Relaxed surfaces of BiVO4 (I41/acd)

Miller indices refer to the conventional cell with roughly a = 14.5 Å, c = 6.5 Å. A slab's termination, or an adsorbate's site, needn't be the most stable one. Unless it was free, the lattice is the bulk crystal's, which may come from another functional.

A (100) slab (16 Bi, 64 O and 16 V atoms), relaxed in r2SCAN:
96
Lattice="6.4697 0 0 0 14.5194 0 0 0 28.1066" pbc="T T F"
O 1.879 1.748 7.343
O 5.114 5.511 7.343
O 4.591 9.008 7.343
O 1.356 12.771 7.343
O 6.138 0.48 8.606
V 0.826 1.77 8.62
V 4.061 5.49 8.62
O 2.903 6.78 8.606
O 0.331 7.74 8.606
V 5.643 9.03 8.62
V 2.408 12.749 8.62
O 3.566 14.039 8.606
Bi 3.893 1.774 8.694
O 6.363 3.182 8.687
O 3.128 4.078 8.687
Bi 0.659 5.486 8.694
Bi 2.576 9.034 8.694
O 0.107 10.441 8.687
O 3.342 11.338 8.687
Bi 5.811 12.746 8.694
O 2.01 1.686 9.957
O 5.245 5.573 9.957
O 4.46 8.946 9.957
O 1.225 12.833 9.957
O 4.482 1.692 10.885
O 1.247 5.568 10.885
O 1.988 8.952 10.885
O 5.223 12.827 10.885
O 0.362 0.478 12.12
O 0.149 3.143 12.112
O 3.384 4.117 12.112
O 3.597 6.782 12.12
O 6.108 7.737 12.12
O 6.321 10.403 12.112
O 3.086 11.376 12.112
O 2.873 14.042 12.12
Bi 2.424 1.759 12.192
V 5.657 1.76 12.166
V 2.422 5.5 12.166
Bi 5.659 5.5 12.192
V 0.813 9.019 12.166
Bi 4.046 9.019 12.192
Bi 0.811 12.76 12.192
V 4.047 12.76 12.166
O 4.702 1.711 13.556
O 1.467 5.548 13.556
O 1.768 8.971 13.556
O 5.003 12.808 13.556
O 1.467 1.711 14.551
O 4.702 5.548 14.551
O 5.003 8.971 14.551
O 1.768 12.808 14.551
V 2.422 1.76 15.941
Bi 5.659 1.759 15.915
Bi 2.424 5.5 15.915
V 5.657 5.5 15.941
Bi 0.811 9.019 15.915
V 4.047 9.019 15.941
V 0.813 12.76 15.941
Bi 4.046 12.76 15.915
O 3.597 0.478 15.986
O 3.384 3.143 15.995
O 0.149 4.117 15.995
O 0.362 6.782 15.986
O 2.873 7.737 15.986
O 3.086 10.403 15.995
O 6.321 11.376 15.995
O 6.108 14.042 15.986
O 1.247 1.692 17.222
O 4.482 5.568 17.222
O 5.223 8.952 17.222
O 1.988 12.827 17.222
O 5.245 1.686 18.15
O 2.01 5.573 18.15
O 1.225 8.946 18.15
O 4.46 12.833 18.15
Bi 0.659 1.774 19.412
O 3.128 3.182 19.419
O 6.363 4.078 19.419
Bi 3.893 5.486 19.412
Bi 5.811 9.034 19.412
O 3.342 10.441 19.419
O 0.107 11.338 19.419
Bi 2.576 12.746 19.412
O 2.903 0.48 19.501
V 4.061 1.77 19.487
V 0.826 5.49 19.487
O 6.138 6.78 19.501
O 3.566 7.74 19.501
V 2.408 9.03 19.487
V 5.643 12.749 19.487
O 0.331 14.039 19.501
O 5.114 1.748 20.764
O 1.879 5.511 20.764
O 1.356 9.008 20.764
O 4.591 12.771 20.764

A (112) slab (32 Bi, 128 O and 32 V atoms), relaxed in r2SCAN with the first 84 atoms held:
192
Lattice="10.7643 0 0 0 20.5335 0 0 0 28.2086" pbc="T T F"
O 1.844 1.698 11.673
O 4.358 4.106 11.707
O 9.74 6.161 11.707
O 7.226 8.569 11.673
Bi 6.042 2.567 11.769
Bi 0.66 7.7 11.769
V 6.035 12.833 11.766
V 0.653 17.967 11.766
O 9.816 0.864 11.95
O 4.434 9.403 11.95
O 10.473 11.818 12.156
O 5.09 18.982 12.156
O 1.575 13.703 12.526
O 6.957 17.098 12.526
Bi 3.177 0.072 12.562
V 3.177 5.054 12.562
V 8.559 5.213 12.562
Bi 8.559 10.195 12.562
V 3.177 10.347 12.562
O 4.779 13.703 12.598
Bi 3.177 15.328 12.562
Bi 8.559 15.472 12.562
O 10.162 17.098 12.598
V 8.559 20.454 12.562
O 6.646 11.818 12.967
O 1.264 18.982 12.967
O 7.302 0.864 13.174
O 1.92 9.403 13.174
Bi 0.312 2.567 13.355
O 1.996 4.106 13.417
O 7.379 6.161 13.417
Bi 5.694 7.7 13.355
V 0.319 12.833 13.357
V 5.701 17.967 13.357
O 4.511 1.698 13.451
O 9.893 8.569 13.451
O 9.239 4.27 13.784
O 3.856 5.997 13.784
O 3.654 11.294 13.939
O 9.037 19.506 13.939
O 9.895 13.849 13.99
O 4.512 16.952 13.99
O 6.252 3.582 14.218
O 0.87 6.685 14.218
O 1.728 1.028 14.27
O 7.11 9.239 14.27
O 6.908 14.536 14.425
O 1.526 16.264 14.425
O 0.872 11.964 14.758
O 3.386 14.372 14.792
O 8.768 16.428 14.792
O 6.254 18.836 14.758
V 5.063 2.567 14.852
V 10.445 7.7 14.852
Bi 5.07 12.833 14.854
Bi 10.452 17.967 14.854
O 8.844 11.13 15.035
O 3.462 19.67 15.035
O 9.5 1.552 15.242
O 4.118 8.715 15.242
V 2.205 0.08 15.647
O 0.603 3.436 15.611
Bi 2.205 5.061 15.647
Bi 7.587 5.206 15.647
O 5.985 6.831 15.611
V 7.587 10.187 15.647
Bi 2.205 10.339 15.647
V 2.205 15.32 15.647
V 7.587 15.48 15.647
Bi 7.587 20.461 15.647
O 3.807 3.436 15.683
O 9.189 6.831 15.683
O 5.674 1.552 16.052
O 0.292 8.715 16.052
O 6.33 11.13 16.259
O 0.948 19.67 16.259
V 10.111 2.567 16.442
V 4.729 7.7 16.442
Bi 10.104 12.833 16.44
Bi 4.722 17.967 16.44
O 3.539 11.964 16.536
O 1.024 14.372 16.502
O 6.407 16.428 16.502
O 8.921 18.836 16.536
O 7.097 1.719 7.467
O 1.715 8.547 7.467
O 3.825 0.735 8.206
O 8.189 4.081 8.22
O 2.807 6.186 8.22
O 9.207 9.531 8.206
O 8.84 14.332 8.449
O 3.458 16.468 8.449
V 7.24 2.734 8.694
V 1.857 7.533 8.694
O 5.513 14.526 8.768
O 0.131 16.275 8.768
Bi 7.273 12.971 8.974
Bi 1.891 17.83 8.974
O 0.392 11.217 9.128
O 5.774 19.584 9.128
O 0.38 1.523 9.231
O 5.762 8.743 9.231
O 5.727 3.217 9.496
O 2.474 3.449 9.467
Bi 4.039 4.906 9.533
Bi 9.421 5.361 9.533
O 7.856 6.817 9.467
O 0.345 7.05 9.496
V 9.722 10.306 9.495
V 4.249 15.35 9.513
V 9.632 15.45 9.513
V 4.34 20.494 9.495
Bi 9.44 0.318 9.668
Bi 4.058 9.949 9.668
O 8.038 1.845 10.049
O 2.656 8.422 10.049
O 8.464 11.412 10.079
O 3.082 19.388 10.079
V 1.262 2.573 10.281
V 6.644 7.694 10.281
O 3.109 14.326 10.293
O 8.491 16.474 10.293
Bi 1.127 12.82 10.394
Bi 6.509 17.98 10.394
O 5.47 11.895 10.483
O 0.088 18.905 10.483
O 10.218 14.52 10.839
O 4.836 16.28 10.839
O 4.613 1.01 10.94
O 9.995 9.257 10.94
O 0.155 3.6 11.013
O 5.537 6.667 11.013
O 7.258 13.828 11.004
O 1.875 16.972 11.004
O 2.624 11.274 11.209
O 8.006 19.527 11.209
O 7.895 4.336 11.296
O 2.513 5.931 11.296
O 8.252 14.602 16.913
O 2.869 16.198 16.913
O 2.758 1.007 17
O 8.14 9.26 17
O 8.889 3.561 17.205
O 3.507 6.705 17.205
O 5.228 13.867 17.195
O 10.61 16.934 17.195
O 0.77 11.277 17.269
O 6.152 19.524 17.269
O 5.928 4.254 17.369
O 0.546 6.013 17.369
O 10.677 1.629 17.725
O 5.294 8.638 17.725
Bi 4.255 2.553 17.815
Bi 9.637 7.713 17.815
O 2.273 4.059 17.916
O 7.655 6.208 17.916
V 4.121 12.84 17.928
V 9.503 17.96 17.928
O 7.683 1.145 18.13
O 2.301 9.122 18.13
O 8.108 12.112 18.16
O 2.726 18.689 18.16
Bi 6.707 10.584 18.541
Bi 1.324 20.216 18.541
V 6.424 0.04 18.714
V 1.133 5.083 18.695
V 6.515 5.184 18.695
V 1.042 10.227 18.714
O 10.419 13.484 18.713
O 2.908 13.716 18.742
Bi 1.343 15.173 18.675
Bi 6.725 15.628 18.675
O 8.29 17.084 18.742
O 5.037 17.317 18.713
O 5.002 11.79 18.977
O 10.384 19.01 18.977
O 4.99 0.95 19.08
O 10.372 9.317 19.08
Bi 8.874 2.704 19.234
Bi 3.491 7.563 19.234
O 10.633 4.259 19.441
O 5.251 6.008 19.441
V 8.907 13 19.515
V 3.525 17.8 19.515
O 7.307 4.066 19.759
O 1.924 6.201 19.759
O 1.558 11.002 20.002
O 7.957 14.348 19.988
O 2.575 16.453 19.988
O 6.94 19.798 20.002
O 9.049 11.986 20.742
O 3.667 18.814 20.742

A (310) slab (24 Bi, 96 O and 24 V atoms), relaxed in r2SCAN:
144
Lattice="6.4697 0 0 3.2349 22.9572 0 0 0 33.083" pbc="T T F"
O 7.804 16.486 7.279
O 3.447 14.899 8.032
O 8.309 19.804 8.439
V 2.388 16.082 8.473
Bi 5.602 16.169 8.666
O 3.595 17.342 8.954
O 6.098 18.215 9.296
O 1.826 0.465 9.59
Bi 3.869 19.431 9.746
V 7.278 19.448 9.676
O 7.65 15.652 9.759
O 6.356 20.78 10.163
O 3.07 21.657 10.427
O 5.171 15.286 10.635
V 0.782 0.051 10.804
O 1.326 3.771 10.767
Bi 3.852 0.001 10.872
O 8.46 18.963 10.91
O 6.093 1.286 11.213
O 2.903 13.641 11.31
O 3.533 2.182 11.555
V 3.953 14.81 11.811
Bi 7.38 14.961 11.816
O 4.483 18.618 11.762
O 4.652 7.328 11.915
V 2.37 3.391 11.987
Bi 5.758 3.331 12.051
O 5.202 22.653 12.084
O 2.824 16.102 12.189
O 3.31 4.707 12.505
O 6.776 16.987 12.515
O 6.609 5.569 12.779
O 7.681 22.284 12.932
O 5.187 10.618 12.962
V 5.656 18.224 12.974
V 5.683 6.928 13.139
Bi 8.859 18.311 13.091
O 1.182 2.863 13.22
Bi 2.609 6.876 13.207
O 4.835 14.328 13.182
O 6.693 19.51 13.34
O 6.87 8.16 13.538
O 3.27 20.425 13.678
O 2.932 9.102 13.816
O 5.175 2.525 14.088
V 8.83 21.788 14.135
V 4.144 10.296 14.195
O 8.253 14.243 14.178
Bi 5.606 21.821 14.205
Bi 7.199 10.158 14.328
O 4.699 17.788 14.3
O 4.492 6.602 14.42
O 0.33 0.016 14.486
O 3.243 11.685 14.672
O 2.864 0.913 14.854
O 6.178 12.594 15.133
V 3.986 2.158 15.305
Bi 0.791 2.251 15.349
O 2.027 6.24 15.274
Bi 4.032 13.686 15.254
O 7.914 17.599 15.259
O 5.276 9.794 15.443
V 7.239 13.877 15.482
O 7.866 21.453 15.474
O 2.943 3.441 15.625
O 6.137 15.161 15.841
O 6.425 4.361 15.954
O 1.354 9.475 16.343
O 3.571 16.068 16.292
O 4.777 21.204 16.435
V 0.862 5.712 16.452
Bi 4.12 5.807 16.546
Bi 5.585 17.151 16.538
O 4.928 1.753 16.648
V 8.842 17.246 16.631
O 8.351 13.483 16.74
O 6.134 6.889 16.791
O 3.28 18.596 17.129
O 3.567 7.796 17.242
O 6.762 19.516 17.458
O 1.839 1.504 17.609
V 2.466 9.08 17.601
O 4.428 13.164 17.64
Bi 8.914 20.706 17.734
O 1.79 5.358 17.824
Bi 5.673 9.271 17.829
O 7.678 16.717 17.809
V 5.719 20.799 17.778
O 3.527 10.363 17.95
O 6.84 22.044 18.229
O 6.461 11.272 18.411
O 9.375 22.941 18.598
O 5.213 16.356 18.663
O 5.005 5.169 18.783
Bi 2.505 12.799 18.755
Bi 4.098 1.136 18.878
V 0.875 1.17 18.948
O 1.452 8.715 18.905
V 5.561 12.661 18.888
O 4.529 20.432 18.995
O 6.773 13.855 19.267
O 6.435 2.532 19.405
O 2.835 14.798 19.545
O 3.011 3.447 19.743
O 4.87 8.629 19.901
V 4.022 16.03 19.944
Bi 7.096 16.081 19.876
O 8.522 20.094 19.863
Bi 0.846 4.646 19.992
V 4.048 4.733 20.109
O 4.518 12.339 20.121
O 2.023 0.673 20.151
O 3.096 17.389 20.304
O 2.928 5.97 20.568
O 6.395 18.25 20.578
O 6.881 6.855 20.894
O 4.502 0.305 20.999
Bi 3.946 19.626 21.032
V 7.334 19.566 21.096
O 5.052 15.629 21.168
O 5.222 4.339 21.321
Bi 2.325 7.997 21.267
V 5.752 8.147 21.272
O 6.171 20.775 21.528
O 6.802 9.316 21.773
O 3.611 21.671 21.87
Bi 2.618 -0.001 22.211
O 1.244 3.994 22.173
O 8.378 19.186 22.316
V 8.923 22.906 22.279
O 4.534 7.672 22.448
O 6.634 1.3 22.656
O 3.349 2.177 22.92
Bi 5.836 3.526 23.337
O 2.055 7.305 23.324
V 2.426 3.509 23.407
O 7.878 22.492 23.493
O 3.607 4.742 23.787
O 6.11 5.615 24.129
Bi 4.102 6.789 24.417
O 1.395 3.153 24.644
V 7.316 6.875 24.61
O 6.258 8.058 25.051
O 1.901 6.471 25.804

A (101) slab (16 Bi, 64 O and 16 V atoms), relaxed in r2SCAN with the first 58 atoms held:
96
Lattice="10.7643 0 0 0.9721 10.7204 0 0 0 29.6089" pbc="T T F"
O 8.196 5.173 11.512
O 9.323 7.874 11.487
Bi 9.531 1.263 11.829
V 7.007 4.019 11.827
O 5.801 7.612 11.791
V 4.149 1.408 11.873
O 0.68 2.935 11.908
Bi 7.638 9.366 11.87
O 2.892 0.329 12.187
O 1.073 10.171 12.212
O 2.814 8.145 12.405
O 7.618 2.701 12.684
O 2.547 4.633 12.804
O 5.752 4.612 12.873
O 9.054 10.577 13.19
Bi 4.149 6.179 13.306
Bi 9.531 6.317 13.348
V 1.625 8.935 13.304
V 1.291 3.561 13.35
O 4.627 1.92 13.464
O 7.929 7.884 13.781
O 11.134 7.863 13.85
O 6.062 9.795 13.97
O 10.867 4.351 14.249
O 1.844 2.326 14.442
O 9.816 1.447 14.467
O 2.236 9.562 14.746
V 8.559 0.367 14.781
Bi 3.177 0.513 14.825
Bi 6.042 3.13 14.784
V 6.674 8.477 14.827
O 7.88 4.885 14.863
O 5.485 7.323 15.142
O 4.358 4.622 15.167
O 2.498 6.539 15.36
O 7.302 1.095 15.639
O 9.74 6.59 15.759
O 10.009 9.784 15.828
O 4.511 1.814 16.144
Bi 0.312 2.674 16.303
V 3.177 5.284 16.259
V 8.559 5.437 16.305
Bi 11.425 8.047 16.261
O 7.226 8.907 16.419
O 1.728 0.937 16.736
O 1.996 4.13 16.805
O 4.434 9.625 16.925
O 9.239 4.181 17.204
O 6.252 3.397 17.422
O 7.379 6.098 17.396
V 5.063 2.243 17.736
O 3.856 5.836 17.701
Bi 8.559 10.207 17.738
O 9.5 1.159 17.818
Bi 5.694 7.59 17.78
V 3.177 10.353 17.782
O 9.893 8.395 18.122
O 1.92 9.273 18.097
O 9.779 2.127 7.457
V 10.382 2.184 8.936
O 1.253 2.806 8.94
O 9.732 6.365 9.143
Bi 8.032 4.87 9.192
O 6.407 6.452 9.353
O 4.204 8.308 9.598
O 10.283 0.643 9.863
O 1.05 8.132 9.924
O 9.382 3.202 9.952
O 6.495 3.587 10.285
V 5.134 7.035 10.325
Bi 2.133 4.107 10.403
V 10.516 7.112 10.436
Bi 2.601 9.51 10.428
O 3.589 2.662 10.827
O 4.064 5.831 10.889
O 5.439 0.521 11.209
O 11.1 5.92 11.472
O 0.914 6.449 18.137
O 5.83 0.878 18.4
O 0.666 2.728 18.72
O 3.865 2.915 18.782
Bi 2.558 4.495 19.206
Bi 7.899 4.517 19.181
V 10.544 7.138 19.173
O 2.681 0.104 19.324
V 10.135 1.771 19.284
O 9.411 5.937 19.685
O 6.244 6.786 19.746
O 3.776 7.914 19.657
O 8.951 2.811 20.011
O 10.601 0.45 20.256
Bi 2.237 9.409 20.416
O 11.359 7.851 20.466
O 3.933 5.253 20.669
V 4.7 6.826 20.673
O 4.811 7.422 22.152

A (201) slab (40 Bi, 160 O and 40 V atoms), relaxed in r2SCAN with the first 124 atoms held:
240
Lattice="14.5194 0 0 0 19.4485 0 0 0 28.9596" pbc="T T F"
O 12.812 0.815 11.627
O 1.708 10.539 11.627
O 7.733 8.526 11.72
O 6.786 18.25 11.72
O 1.708 0.611 11.855
O 6.786 3.831 11.869
O 10.403 8.391 11.88
O 12.812 10.336 11.855
O 7.733 13.556 11.869
O 4.116 18.115 11.88
O 4.116 3.689 12.022
O 1.703 5.344 12.02
O 10.403 13.413 12.022
O 12.817 15.068 12.02
O 5.557 6.532 12.11
O 3.143 8.188 12.108
O 8.963 16.257 12.11
O 11.376 17.912 12.108
O 8.968 1.541 12.274
O 11.376 3.485 12.25
O 0.474 8.045 12.26
O 5.552 11.265 12.274
O 3.143 13.21 12.25
O 14.046 17.769 12.26
O 14.046 3.35 12.409
O 0.474 13.075 12.409
O 5.552 1.338 12.502
O 8.968 11.062 12.502
O 8.963 6.051 12.65
V 9.018 7.789 12.631
Bi 12.756 7.793 12.635
O 5.557 15.776 12.65
Bi 1.764 17.517 12.635
V 5.501 17.513 12.631
Bi 1.764 3.007 12.703
V 5.501 3.011 12.706
V 9.018 12.736 12.706
Bi 12.756 12.731 12.703
Bi 1.764 6.717 13.842
V 5.501 6.713 13.838
V 9.018 16.437 13.838
Bi 12.756 16.441 13.842
V 9.018 1.935 13.914
Bi 12.756 1.931 13.91
O 8.963 3.673 13.895
Bi 1.764 11.655 13.91
V 5.501 11.659 13.914
O 5.557 13.397 13.895
O 5.552 8.387 14.042
O 8.968 18.111 14.042
O 14.046 6.374 14.135
O 0.474 16.098 14.135
O 0.474 1.679 14.284
O 11.376 6.239 14.295
O 8.968 8.183 14.27
O 14.046 11.403 14.284
O 3.143 15.963 14.295
O 5.552 17.908 14.27
O 3.143 1.537 14.437
O 5.557 3.192 14.435
O 11.376 11.261 14.437
O 8.963 12.916 14.435
O 1.703 4.38 14.525
O 4.116 6.036 14.523
O 12.817 14.104 14.525
O 10.403 15.76 14.523
O 10.403 1.333 14.665
O 6.786 5.893 14.675
O 1.708 9.113 14.689
O 4.116 11.057 14.665
O 7.733 15.617 14.675
O 12.812 18.837 14.689
O 7.733 1.198 14.824
O 6.786 10.922 14.824
O 12.812 8.91 14.917
O 1.708 18.634 14.917
Bi 9.024 5.641 15.05
V 12.761 5.637 15.046
V 1.758 15.361 15.046
Bi 5.496 15.365 15.05
V 1.758 0.859 15.121
Bi 5.496 0.855 15.118
O 12.817 3.899 15.065
Bi 9.024 10.579 15.118
V 12.761 10.583 15.121
O 1.703 13.623 15.065
O 12.817 1.521 16.31
V 1.758 4.561 16.253
Bi 5.496 4.565 16.257
V 1.758 9.507 16.329
Bi 5.496 9.503 16.325
O 1.703 11.245 16.31
Bi 9.024 14.289 16.257
V 12.761 14.285 16.253
Bi 9.024 19.227 16.325
V 12.761 19.231 16.329
O 1.708 6.234 16.457
O 12.812 15.959 16.457
O 7.733 4.222 16.55
O 6.786 13.946 16.55
O 10.403 4.087 16.71
O 12.812 6.031 16.685
O 7.733 9.251 16.699
O 4.116 13.811 16.71
O 1.708 15.755 16.685
O 6.786 18.975 16.699
O 1.703 1.04 16.85
O 12.817 10.764 16.85
O 5.557 2.228 16.94
O 3.143 3.883 16.938
O 10.403 9.109 16.852
O 8.963 11.952 16.94
O 11.376 13.608 16.938
O 4.116 18.833 16.852
O 0.474 3.741 17.09
O 5.552 6.961 17.104
O 3.143 8.905 17.08
O 14.046 13.465 17.09
O 8.968 16.685 17.104
O 11.376 18.629 17.08
O 0.474 8.77 17.239
O 14.046 18.494 17.239
O 8.968 6.757 17.333
O 5.552 16.482 17.333
O 9.3 1.156 7.406
O 8.958 5.917 7.408
O 5.219 10.88 7.406
O 5.561 15.641 7.408
V 9.027 6.337 8.936
V 5.493 16.062 8.936
V 9.048 1.357 8.966
O 9.159 8.082 9.021
V 5.471 11.081 8.966
O 5.361 17.806 9.021
O 8.729 2.995 9.333
Bi 12.859 6.231 9.296
O 5.791 12.719 9.333
Bi 1.66 15.956 9.296
O 0.401 0.917 9.364
Bi 12.742 1.16 9.384
O 14.118 10.641 9.364
Bi 1.777 10.885 9.384
O 3.228 0.638 9.532
O 0.414 5.813 9.479
O 11.292 10.363 9.532
O 14.106 15.538 9.479
O 7.794 0.284 9.722
O 1.741 8.664 9.726
O 6.725 10.008 9.722
O 12.778 18.388 9.726
O 10.408 5.589 9.756
O 3.329 5.696 9.79
O 4.112 15.314 9.756
O 11.191 15.42 9.79
O 10.432 0.749 9.933
O 12.778 3.509 9.884
O 7.697 5.655 9.942
O 4.087 10.473 9.933
O 1.741 13.233 9.884
O 6.822 15.379 9.942
V 1.748 0.248 10.187
O 12.906 8.176 10.23
V 12.772 9.972 10.187
O 1.613 17.9 10.23
Bi 5.44 0.018 10.254
O 1.75 3.449 10.288
V 1.802 5.109 10.291
Bi 9.079 9.742 10.254
O 12.769 13.173 10.288
V 12.717 14.833 10.291
Bi 5.413 5.142 10.518
Bi 9.106 14.866 10.518
Bi 9.05 4.227 11.145
Bi 5.469 13.951 11.145
O 12.783 5.798 11.405
V 1.762 8.805 11.408
Bi 5.451 9.26 11.409
O 1.737 15.523 11.405
V 12.758 18.53 11.408
Bi 9.068 18.984 11.409
V 12.753 4.019 11.495
V 1.767 13.743 11.495
V 9.026 3.553 17.464
V 5.493 13.278 17.464
O 8.996 1.774 17.554
Bi 12.711 8.037 17.551
V 9.022 8.491 17.551
O 5.523 11.498 17.554
Bi 1.808 17.761 17.551
V 5.498 18.215 17.551
Bi 12.729 3.345 17.814
Bi 1.79 13.069 17.814
Bi 1.846 2.43 18.442
Bi 12.673 12.154 18.442
V 5.458 2.463 18.669
O 5.509 4.124 18.672
Bi 1.819 7.554 18.705
O 5.647 9.12 18.73
V 9.062 12.187 18.669
O 9.01 13.848 18.672
Bi 12.7 17.278 18.705
O 8.873 18.845 18.73
V 5.512 7.324 18.772
V 9.007 17.049 18.772
O 14.082 1.917 19.017
O 11.347 6.823 19.026
O 0.437 11.641 19.017
O 3.173 16.547 19.026
O 9.001 4.063 19.075
O 5.519 13.787 19.075
O 3.931 1.876 19.17
O 11.372 1.983 19.204
O 13.985 7.288 19.238
O 9.001 8.632 19.234
O 10.588 11.6 19.17
O 3.148 11.707 19.204
O 0.535 17.013 19.238
O 5.518 18.356 19.234
O 4.032 6.934 19.428
O 10.487 16.658 19.428
O 6.846 1.759 19.48
O 7.673 11.483 19.48
O 13.05 4.577 19.626
Bi 9.037 6.412 19.575
O 6.858 6.655 19.596
O 1.469 14.301 19.626
Bi 5.483 16.136 19.575
O 7.661 16.379 19.596
Bi 8.92 1.341 19.664
Bi 5.6 11.065 19.664
O 1.899 9.214 19.938
O 12.621 18.938 19.938
V 12.752 1.235 20.023
V 12.731 6.215 19.993
V 1.767 10.959 20.023
V 1.788 15.94 19.993
O 12.821 1.655 21.551
O 12.479 6.416 21.554
O 1.698 11.38 21.551
O 2.04 16.14 21.554

A (110) slab (8 Bi, 32 O and 8 V atoms), relaxed in r2SCAN:
48
Lattice="6.4697 0 0 3.2349 10.2668 0 0 0 26.5542" pbc="T T F"
O 3.472 6.818 7.241
O 7.85 8.582 7.241
V 2.426 7.7 8.148
Bi 5.661 7.7 8.353
O 7.678 6.777 9.129
O 3.644 8.623 9.129
O 5.15 0.829 9.622
O 2.937 4.304 9.622
O 5.2 6.078 9.762
O 6.122 9.322 9.762
V 4.113 0.004 10.598
V 3.974 5.129 10.598
Bi 7.409 5.269 10.702
Bi 3.913 10.131 10.702
O 2.85 6.102 11.513
O 8.472 9.299 11.513
O 3.229 1.06 11.617
O 4.858 4.074 11.617
O 6.756 6.747 12.215
O 4.566 8.654 12.215
O 6.236 1.613 12.467
O 1.851 3.52 12.467
Bi 4.044 2.567 13.089
V 5.661 7.7 13.139
V 0.809 2.567 13.415
Bi 2.426 7.7 13.465
O 4.619 6.747 14.088
O 6.703 8.654 14.088
O 1.904 1.613 14.339
O 6.183 3.52 14.339
O 8.081 6.193 14.937
O 3.241 9.207 14.937
O 4.467 0.968 15.041
O 3.62 4.165 15.041
Bi 2.557 0.136 15.852
Bi 5.53 4.997 15.852
V 2.495 5.138 15.957
V 8.827 10.262 15.957
O 0.348 0.945 16.793
O 7.739 4.189 16.793
O 3.532 5.962 16.932
O 7.79 9.438 16.932
O 2.826 1.644 17.425
O 5.262 3.49 17.425
Bi 0.809 2.567 18.201
V 4.044 2.567 18.406
O 5.089 1.684 19.313
O 2.998 3.449 19.313
